Relaxed surfaces of WSeTe (R3m)

Miller indices refer to the conventional cell with roughly a = 3.4 Å, c = 20.4 Å. A slab's termination, or an adsorbate's site, needn't be the most stable one. Unless it was free, the lattice is the bulk crystal's, which may come from another functional.

A (0001) slab (2 Se, 2 Te and 2 W atoms), relaxed in r2SCAN+rVV10 with the first 2 atoms held:
6
Lattice="3.4189 0 0 -1.7095 2.9609 0 0 0 25.0391" pbc="T T F"
Se 0 0 10.838
Te 0 1.974 14.201
Te 0 0 7.373
W 1.709 0.987 9.227
W 0 0 16.057
Se 0 1.974 17.667

A (11-20) slab (20 Se, 20 Te and 20 W atoms), relaxed in r2SCAN+rVV10 with the first 30 atoms held:
60
Lattice="7.1103 0 0 -3.2879 11.3779 0 0 0 31.8345" pbc="T T F"
Te 5.05 0.432 12.498
Se 1.271 1.395 12.498
W -0.822 2.845 12.498
Te 3.406 6.121 12.498
Se -0.373 7.084 12.498
W -2.466 8.534 12.498
W 0 0 14.208
Te 4.228 3.276 14.208
Se 0.449 4.239 14.208
W -1.644 5.689 14.208
Te 2.584 8.965 14.208
Se -1.195 9.928 14.208
Te 5.05 0.432 15.917
Se 1.271 1.395 15.917
W -0.822 2.845 15.917
Te 3.406 6.121 15.917
Se -0.373 7.084 15.917
W -2.466 8.534 15.917
W 0 0 17.627
Te 4.228 3.276 17.627
Se 0.449 4.239 17.627
W -1.644 5.689 17.627
Te 2.584 8.965 17.627
Se -1.195 9.928 17.627
Te 5.05 0.432 19.336
Se 1.271 1.395 19.336
W -0.822 2.845 19.336
Te 3.406 6.121 19.336
Se -0.373 7.084 19.336
W -2.466 8.534 19.336
Te 5.313 2.703 6.782
Se 0.229 4.145 7.319
Te 2.844 6.087 8.165
W 5.212 4.92 8.511
Se 1.336 1.194 9.019
Te 5.1 0.258 9.052
Se -0.462 6.825 9.101
W -0.591 2.672 9.323
W 4.399 7.342 9.97
Se -1.464 9.611 10.447
Te 4.153 3.215 10.513
Te 2.385 8.962 10.826
W 3.796 11.338 10.788
Se 0.756 4.11 10.927
W -1.421 5.395 11.016
W -1.421 5.395 20.819
Se 0.756 4.11 20.908
Te 2.385 8.962 21.009
W 3.796 11.338 21.047
Te 4.153 3.215 21.322
Se -1.464 9.611 21.388
W 4.399 7.342 21.864
W -0.591 2.672 22.511
Se -0.462 6.825 22.734
Te 5.1 0.258 22.782
Se 1.336 1.194 22.815
W 5.212 4.92 23.324
Te 2.844 6.087 23.67
Se 0.229 4.145 24.516
Te 5.313 2.703 25.053

A (1 0 -1 10) slab (10 Se, 10 Te and 10 W atoms), relaxed in r2SCAN+rVV10 with the first 15 atoms held:
30
Lattice="3.4189 0 0 0 12.0028 0 0 0 32.7571" pbc="T T F"
Se 1.709 3.991 12.425
W 0 2.265 13.186
Te 0 11.586 13.592
Se 0 6.426 14.11
W 1.709 4.699 14.871
Te 1.709 2.018 15.277
Se 1.709 8.861 15.795
W 0 7.134 16.556
Te 0 4.452 16.962
Se 0 11.295 17.48
W 1.709 9.568 18.241
Te 1.709 6.887 18.647
Se 1.709 1.727 19.165
W 0 0 19.926
Te 0 9.321 20.332
Se 0 8.738 7.565
Se 1.709 11.64 8.89
W 1.709 7.907 9.236
W 0 9.996 9.788
Te 0 5.884 9.904
Se 0 1.672 10.762
W 1.709 11.899 11.446
Te 1.709 9.05 11.72
Se 0 4.135 20.7
W 1.709 2.475 21.595
Te 1.709 11.805 22.035
Se 1.709 6.681 22.35
W 0 4.979 23.058
Te 0 2.361 23.719
Te 1.709 5.119 25.194

A (10-17) slab (8 Se, 8 Te and 8 W atoms), relaxed in r2SCAN+rVV10 with the first 9 atoms held:
24
Lattice="3.4189 0 0 -1.7095 9.7154 0 0 0 31.7785" pbc="T T F"
Se 0 7.337 13.615
Te 1.709 2.793 14
W 1.709 5.505 14.065
Se 1.709 9.443 15.697
Te 0 4.899 16.082
W 0 7.61 16.147
Se 1.709 1.833 17.779
W 0 0 18.228
Te 1.709 7.004 18.163
Se 1.705 1.043 7.542
W 1.704 9.665 9.047
Te -0.003 7.512 9.295
Se 0.001 3.661 9.379
W 1.712 1.867 9.964
Se 1.709 5.315 11.587
Te 0.003 0.611 11.714
W 0 3.455 11.94
Se 0 3.954 19.7
W 1.709 2.166 20.292
Te 0 9.173 20.277
Se 1.709 6.187 21.766
W 0 4.396 22.171
Te 0 1.694 22.368
Te 1.709 4.136 24.295

A (10-17) slab (8 Se, 8 Te and 8 W atoms), relaxed in r2SCAN+rVV10 with the first 9 atoms held:
24
Lattice="3.4189 0 0 -1.7095 9.7154 0 0 0 31.7785" pbc="T T F"
Se 0 7.337 13.615
Te 1.709 2.793 14
W 1.709 5.505 14.065
Se 1.709 9.443 15.697
Te 0 4.899 16.082
W 0 7.61 16.147
Se 1.709 1.833 17.779
W 0 0 18.228
Te 1.709 7.004 18.163
Se 1.707 1.042 7.558
W 1.707 9.648 9.057
Se 0 3.655 9.374
Te 0.001 7.546 9.377
W 1.71 1.881 9.972
Se 1.709 5.315 11.587
Te 0.001 0.609 11.71
W 0 3.455 11.942
Se 0 3.95 19.698
W 1.709 2.163 20.296
Te 0 9.169 20.276
Se 1.709 6.173 21.767
W 0 4.375 22.166
Te 0 1.682 22.369
Te 1.709 4.144 24.294
